Relaxed surfaces of B6Pt27ZrAu17 (P3m1)

Miller indices refer to the conventional cell with roughly a = 8.4 Å, c = 12.3 Å. A slab's termination, or an adsorbate's site, needn't be the most stable one. Unless it was free, the lattice is the bulk crystal's, which may come from another functional.

A (0001) slab (17 Au, 6 B, 27 Pt and 1 Zr atoms), relaxed in RPBE with the first 27 atoms held:
51
Lattice="8.6156 0 0 -4.3078 7.4614 0 0 0 25.1942" pbc="T T F"
Au 2.854 0.004 6.149
Au 5.761 0.004 6.149
Au 1.43 2.47 6.149
Au 7.185 2.47 6.149
Au 2.884 4.987 6.149
Au 5.732 4.987 6.149
Au 4.308 2.487 6.247
Au 0 4.974 6.268
Zr 0 0 6.579
Pt 0 1.686 8.648
Pt -2.848 6.618 8.648
Pt 2.848 6.618 8.648
Pt 2.867 1.655 8.668
Pt 5.748 1.655 8.668
Pt -1.436 4.145 8.683
Pt 1.436 4.145 8.683
Pt 4.308 4.151 8.668
Pt 0 6.632 8.683
Pt 1.439 0.831 11.059
Pt 4.308 0.822 11.066
Pt 7.177 0.831 11.059
Pt 0 3.324 11.079
Pt 2.866 3.32 11.066
Pt 5.75 3.32 11.066
Pt -1.429 5.799 11.079
Pt 1.429 5.799 11.079
Pt 4.308 5.8 11.059
B -1.431 2.488 12.493
B 1.431 2.488 12.493
B -2.869 4.978 12.493
B 2.869 4.978 12.493
B -1.438 7.457 12.493
B 1.438 7.457 12.493
Pt 1.436 0.829 13.907
Pt 4.308 0.824 13.913
Pt 7.18 0.829 13.907
Pt 0 3.312 13.931
Pt 2.868 3.318 13.913
Pt 5.748 3.318 13.913
Pt -1.44 5.805 13.931
Pt 1.44 5.805 13.931
Pt 4.308 5.803 13.907
Au 0 1.649 16.417
Au 2.878 1.662 16.409
Au 5.737 1.662 16.409
Au -1.429 4.149 16.425
Au 1.429 4.149 16.425
Au 4.308 4.138 16.409
Au -2.88 6.637 16.417
Au 0 6.624 16.425
Au 2.88 6.637 16.417

A (0001) slab with C added as an adsorbate (17 Au, 6 B, 1 C, 27 Pt and 1 Zr atoms), relaxed in RPBE with the first 27 atoms held:
52
Lattice="8.6156 0 0 -4.3078 7.4614 0 0 0 25.1942" pbc="T T F"
Au 2.854 0.004 6.149
Au 5.761 0.004 6.149
Au 1.43 2.47 6.149
Au 7.185 2.47 6.149
Au 2.884 4.987 6.149
Au 5.732 4.987 6.149
Au 4.308 2.487 6.247
Au 0 4.974 6.268
Zr 0 0 6.579
Pt 0 1.686 8.648
Pt -2.848 6.618 8.648
Pt 2.848 6.618 8.648
Pt 2.867 1.655 8.668
Pt 5.748 1.655 8.668
Pt -1.436 4.145 8.683
Pt 1.436 4.145 8.683
Pt 4.308 4.151 8.668
Pt 0 6.632 8.683
Pt 1.439 0.831 11.059
Pt 4.308 0.822 11.066
Pt 7.177 0.831 11.059
Pt 0 3.324 11.079
Pt 2.866 3.32 11.066
Pt 5.75 3.32 11.066
Pt -1.429 5.799 11.079
Pt 1.429 5.799 11.079
Pt 4.308 5.8 11.059
B -1.425 2.484 12.505
B 1.425 2.484 12.505
B -2.869 4.985 12.505
B 2.869 4.985 12.505
B -1.444 7.454 12.505
B 1.444 7.454 12.505
Pt 1.425 0.823 13.91
Pt 4.308 0.824 13.906
Pt 7.191 0.823 13.91
Pt 0 3.309 13.947
Pt 2.868 3.318 13.906
Pt 5.748 3.318 13.906
Pt -1.442 5.807 13.947
Pt 1.442 5.807 13.947
Pt 4.308 5.816 13.91
Au 2.896 1.672 16.369
Au 5.72 1.672 16.369
Au 4.308 4.117 16.369
Au -1.425 4.151 16.426
Au 1.425 4.151 16.426
Au 0 6.62 16.426
Au 0 1.758 16.477
Au -2.785 6.582 16.477
Au 2.785 6.582 16.477
C 0 0 17.44

A (0001) slab with C added as an adsorbate (17 Au, 6 B, 1 C, 27 Pt and 1 Zr atoms), relaxed in RPBE with the first 24 atoms held:
52
Lattice="8.6156 0 0 -4.3078 7.4614 0 0 0 25.1942" pbc="T T F"
Au 0 1.649 6.273
Au 2.879 1.662 6.283
Au 5.737 1.662 6.283
Au -1.429 4.149 6.266
Au 1.429 4.149 6.266
Au 4.308 4.137 6.283
Au -2.879 6.637 6.273
Au 0 6.624 6.266
Au 2.879 6.637 6.273
Pt 1.435 0.829 8.783
Pt 4.308 0.825 8.781
Pt 7.18 0.829 8.783
Pt 0 3.312 8.761
Pt 2.868 3.318 8.781
Pt 5.747 3.318 8.781
Pt -1.439 5.805 8.761
Pt 1.439 5.805 8.761
Pt 4.308 5.804 8.783
B -1.43 2.486 10.198
B 1.43 2.486 10.198
B -2.87 4.98 10.198
B 2.87 4.98 10.198
B -1.44 7.457 10.198
B 1.44 7.457 10.198
Pt 1.438 0.83 11.627
Pt 4.315 0.829 11.634
Pt 7.176 0.828 11.645
Pt 0.003 3.336 11.613
Pt 2.875 3.322 11.634
Pt 5.753 3.321 11.644
Pt -1.418 5.796 11.613
Pt 1.44 5.806 11.626
Pt 4.305 5.801 11.645
Pt 2.866 1.655 14.014
Pt 5.732 1.656 14.047
Pt 1.441 4.132 14.021
Pt 4.3 4.136 14.047
Pt -1.417 4.156 14.003
Pt -0.009 6.643 14.021
Pt 2.896 6.646 14.047
Pt 0.046 1.688 14.063
Pt -2.823 6.657 14.063
Zr 0.136 0.078 16.164
Au 4.137 2.388 16.447
Au -0.029 4.957 16.365
Au 7.111 2.464 16.464
Au 5.69 4.926 16.464
Au 2.868 5.014 16.486
Au 1.469 7.438 16.486
Au 1.061 2.62 17.466
Au -1.508 7.07 17.466
C 2.746 1.585 17.634

A (0001) slab (17 Au, 6 B, 27 Pt and 1 Zr atoms), relaxed in RPBE with the first 24 atoms held:
51
Lattice="8.6156 0 0 -4.3078 7.4614 0 0 0 25.1942" pbc="T T F"
Au 0 1.649 6.273
Au 2.879 1.662 6.283
Au 5.737 1.662 6.283
Au -1.429 4.149 6.266
Au 1.429 4.149 6.266
Au 4.308 4.137 6.283
Au -2.879 6.637 6.273
Au 0 6.624 6.266
Au 2.879 6.637 6.273
Pt 1.435 0.829 8.783
Pt 4.308 0.825 8.781
Pt 7.18 0.829 8.783
Pt 0 3.312 8.761
Pt 2.868 3.318 8.781
Pt 5.747 3.318 8.781
Pt -1.439 5.805 8.761
Pt 1.439 5.805 8.761
Pt 4.308 5.804 8.783
B -1.43 2.486 10.198
B 1.43 2.486 10.198
B -2.87 4.98 10.198
B 2.87 4.98 10.198
B -1.44 7.457 10.198
B 1.44 7.457 10.198
Pt 1.443 0.833 11.637
Pt 4.308 0.821 11.642
Pt 7.172 0.833 11.637
Pt 0 3.328 11.619
Pt 2.865 3.32 11.642
Pt 5.751 3.32 11.642
Pt -1.426 5.797 11.619
Pt 1.426 5.797 11.619
Pt 4.308 5.796 11.638
Pt 0 1.677 14.046
Pt 2.867 1.655 14.037
Pt 5.748 1.655 14.037
Pt -1.433 4.146 14.025
Pt 1.433 4.146 14.025
Pt 4.308 4.15 14.037
Pt -2.855 6.622 14.046
Pt 0 6.628 14.025
Pt 2.855 6.622 14.046
Zr 0 0 16.15
Au 0 4.975 16.443
Au 4.308 2.488 16.462
Au 2.85 0.004 16.571
Au 5.766 0.004 16.571
Au 1.428 2.466 16.572
Au 7.188 2.466 16.572
Au 2.886 4.991 16.57
Au 5.73 4.991 16.57

A (0001) slab with CH3 added as an adsorbate (17 Au, 6 B, 1 C, 3 H, 27 Pt and 1 Zr atoms), relaxed in RPBE with the first 24 atoms held:
55
Lattice="8.6156 0 0 -4.3078 7.4614 0 0 0 25.1942" pbc="T T F"
Au 0 1.649 6.273
Au 2.879 1.662 6.283
Au 5.737 1.662 6.283
Au -1.429 4.149 6.266
Au 1.429 4.149 6.266
Au 4.308 4.137 6.283
Au -2.879 6.637 6.273
Au 0 6.624 6.266
Au 2.879 6.637 6.273
Pt 1.435 0.829 8.783
Pt 4.308 0.825 8.781
Pt 7.18 0.829 8.783
Pt 0 3.312 8.761
Pt 2.868 3.318 8.781
Pt 5.747 3.318 8.781
Pt -1.439 5.805 8.761
Pt 1.439 5.805 8.761
Pt 4.308 5.804 8.783
B -1.43 2.486 10.198
B 1.43 2.486 10.198
B -2.87 4.98 10.198
B 2.87 4.98 10.198
B -1.44 7.457 10.198
B 1.44 7.457 10.198
Pt 1.447 0.831 11.638
Pt 4.306 0.823 11.636
Pt 7.173 0.828 11.639
Pt 0.002 3.321 11.626
Pt 2.868 3.319 11.638
Pt 5.758 3.323 11.648
Pt -1.421 5.794 11.62
Pt 1.425 5.792 11.614
Pt 4.309 5.795 11.636
Pt 2.87 1.654 14.017
Pt 1.431 4.151 14.017
Pt 4.31 4.155 14.029
Pt -2.857 6.63 14.04
Pt -0.007 6.628 14.003
Pt 2.862 6.625 14.037
Pt -0.025 1.689 14.072
Pt 5.75 1.667 14.056
Pt -1.437 4.135 14.059
Zr 0.008 0.015 16.144
Au 4.303 2.508 16.422
Au 0.01 4.999 16.418
Au 1.475 2.496 16.493
Au -2.886 5.014 16.542
Au 1.436 7.449 16.482
Au 2.845 0.013 16.598
Au 2.901 5.019 16.605
Au -1.395 2.46 16.746
C 7.299 2.27 18.873
H -0.762 1.373 19.168
H 6.264 2.214 19.22
H -0.815 3.17 19.238

A (0001) slab with CH3 added as an adsorbate (17 Au, 6 B, 1 C, 3 H, 27 Pt and 1 Zr atoms), relaxed in RPBE with the first 27 atoms held:
55
Lattice="8.6156 0 0 -4.3078 7.4614 0 0 0 25.1942" pbc="T T F"
Au 2.854 0.004 6.149
Au 5.761 0.004 6.149
Au 1.43 2.47 6.149
Au 7.185 2.47 6.149
Au 2.884 4.987 6.149
Au 5.732 4.987 6.149
Au 4.308 2.487 6.247
Au 0 4.974 6.268
Zr 0 0 6.579
Pt 0 1.686 8.648
Pt -2.848 6.618 8.648
Pt 2.848 6.618 8.648
Pt 2.867 1.655 8.668
Pt 5.748 1.655 8.668
Pt -1.436 4.145 8.683
Pt 1.436 4.145 8.683
Pt 4.308 4.151 8.668
Pt 0 6.632 8.683
Pt 1.439 0.831 11.059
Pt 4.308 0.822 11.066
Pt 7.177 0.831 11.059
Pt 0 3.324 11.079
Pt 2.866 3.32 11.066
Pt 5.75 3.32 11.066
Pt -1.429 5.799 11.079
Pt 1.429 5.799 11.079
Pt 4.308 5.8 11.059
B 2.862 0.002 12.505
B 5.754 0.002 12.505
B -1.409 2.486 12.515
B 1.41 2.486 12.515
B -2.869 4.979 12.5
B 2.87 4.979 12.5
Pt 1.421 0.839 13.921
Pt 4.309 0.849 13.898
Pt 7.197 0.839 13.921
Pt 2.858 3.323 13.906
Pt 5.759 3.323 13.906
Pt -1.433 5.81 13.921
Pt 1.435 5.81 13.921
Pt 4.309 5.826 13.894
Pt 0.001 3.294 13.985
Au 2.881 1.716 16.364
Au 5.738 1.716 16.364
Au -1.436 4.221 16.404
Au 1.439 4.221 16.403
Au 4.309 4.192 16.388
Au -2.886 6.697 16.369
Au 0.002 6.685 16.404
Au 2.889 6.697 16.369
Au 0.002 1.747 16.757
C 0.001 1.702 18.894
H 0.868 1.116 19.211
H 7.681 1.234 19.211
H 0.068 2.737 19.241
